Relaxed crystal structures

KRhS2 (R-3m), relaxed in r2SCAN:
{"group": "R-3m", "cell": {"a": 3.685, "c": 20.449}, "sites": [["K", "3a", 0, 0, 0], ["Rh", "3b", 0, 0, 0.5], ["S", "6c", 0, 0, 0.2229]]}

CsIrS2 (R-3m), relaxed in r2SCAN:
{"group": "R-3m", "cell": {"a": 3.767, "c": 22.004}, "sites": [["Cs", "3a", 0, 0, 0], ["Ir", "3b", 0, 0, 0.5], ["S", "6c", 0, 0, 0.2159]]}

CsIrS2 (R3m), relaxed in r2SCAN:
{"group": "R3m", "cell": {"a": 3.753, "c": 22.275}, "sites": [["Cs", "3a", 0, 0, 0.167], ["Ir", "3a", 0, 0, -0.0032], ["S", "3a", 0, 0, 0.3801], ["S", "3a", 0, 0, 0.615]]}
